Relaxed crystal structures

Sr3SiI2 (Immm), relaxed in r2SCAN+rVV10:
{"group": "Immm", "cell": {"a": 4.678, "b": 6.467, "c": 14.789}, "sites": [["Sr", "2a", 0, 0, 0], ["Sr", "4i", 0, 0, 0.3661], ["Si", "2d", 0.5, 0, 0.5], ["I", "4j", 0.5, 0, 0.1822]]}

SrAlSiH (P3m1), relaxed in r2SCAN+rVV10:
{"group": "P3m1", "cell": {"a": 4.211, "c": 4.935}, "sites": [["Sr", "1a", 0, 0, 0], ["Al", "1c", "2/3", "1/3", 0.5413], ["Si", "1b", "1/3", "2/3", 0.4474], ["H", "1c", "2/3", "1/3", 0.8931]]}

KSr3SiCl3 (Pm-3m), relaxed in r2SCAN+rVV10:
{"group": "Pm-3m", "cell": {"a": 6.212}, "sites": [["Si", "1a", 0, 0, 0], ["Sr", "3d", 0.5, 0, 0], ["Cl", "3c", 0, 0.5, 0.5], ["K", "1b", 0.5, 0.5, 0.5]]}

Sr3SiI2 (C2/m), no spin, relaxed in r2SCAN+rVV10:
{"group": "C2/m", "cell": {"a": 8.191, "b": 14.154, "c": 8.292, "beta": 109.18}, "sites": [["Si", "4g", 0, 0.1677, 0], ["I", "2b", 0, 0.5, 0], ["I", "2c", 0, 0, 0.5], ["I", "4h", 0, 0.6529, 0.5], ["Sr", "4i", 0.2019, 0, 0.2056], ["Sr", "8j", 0.2553, 0.3155, 0.2105]]}

Sr2SiAs2F2 (P-4m2), relaxed in r2SCAN+rVV10:
{"group": "P-4m2", "cell": {"a": 3.92, "c": 9.12}, "sites": [["F", "1a", 0, 0, 0], ["F", "1b", 0.5, 0.5, 0], ["Si", "1d", 0, 0, 0.5], ["Sr", "2g", 0, 0.5, 0.1601], ["As", "2g", 0, 0.5, 0.6561]]}

Sr4SiAs4 (P-43m), no spin, relaxed in r2SCAN+rVV10:
{"group": "P-43m", "cell": {"a": 6.349}, "sites": [["Si", "1a", 0, 0, 0], ["As", "4e", 0.2208, 0.2208, 0.2208], ["Sr", "4e", 0.7262, 0.7262, 0.7262]]}

Sr4SiAs4 (I-42m), no spin, relaxed in r2SCAN+rVV10:
{"group": "I-42m", "cell": {"a": 6.381, "c": 12.603}, "sites": [["Sr", "8i", 0.2133, 0.2133, 0.3653], ["Si", "2a", 0, 0, 0], ["As", "8i", 0.2114, 0.2114, 0.1153]]}

Sr4SiAs4 (I-42m), relaxed in r2SCAN+rVV10:
{"group": "I-42m", "cell": {"a": 6.381, "c": 12.603}, "sites": [["Sr", "8i", 0.2134, 0.2134, 0.3652], ["Si", "2a", 0, 0, 0], ["As", "8i", 0.2114, 0.2114, 0.1153]]}

Sr4SiI4 (C2/m), no spin, relaxed in r2SCAN+rVV10:
{"group": "C2/m", "cell": {"a": 15.653, "b": 4.68, "c": 11.341, "beta": 119.62}, "sites": [["Si", "2a", 0, 0, 0], ["Sr", "4i", 0.583, 0, 0.9089], ["Sr", "4i", 0.1811, 0, 0.2769], ["I", "4i", 0.807, 0, 0.2055], ["I", "4i", 0.6082, 0, 0.4188]]}

Sr4SiI4 (C2/m), relaxed in r2SCAN+rVV10:
{"group": "C2/m", "cell": {"a": 15.652, "b": 4.68, "c": 11.343, "beta": 119.63}, "sites": [["Si", "2a", 0, 0, 0], ["Sr", "4i", 0.583, 0, 0.909], ["Sr", "4i", 0.1812, 0, 0.2768], ["I", "4i", 0.8071, 0, 0.2055], ["I", "4i", 0.6082, 0, 0.4188]]}
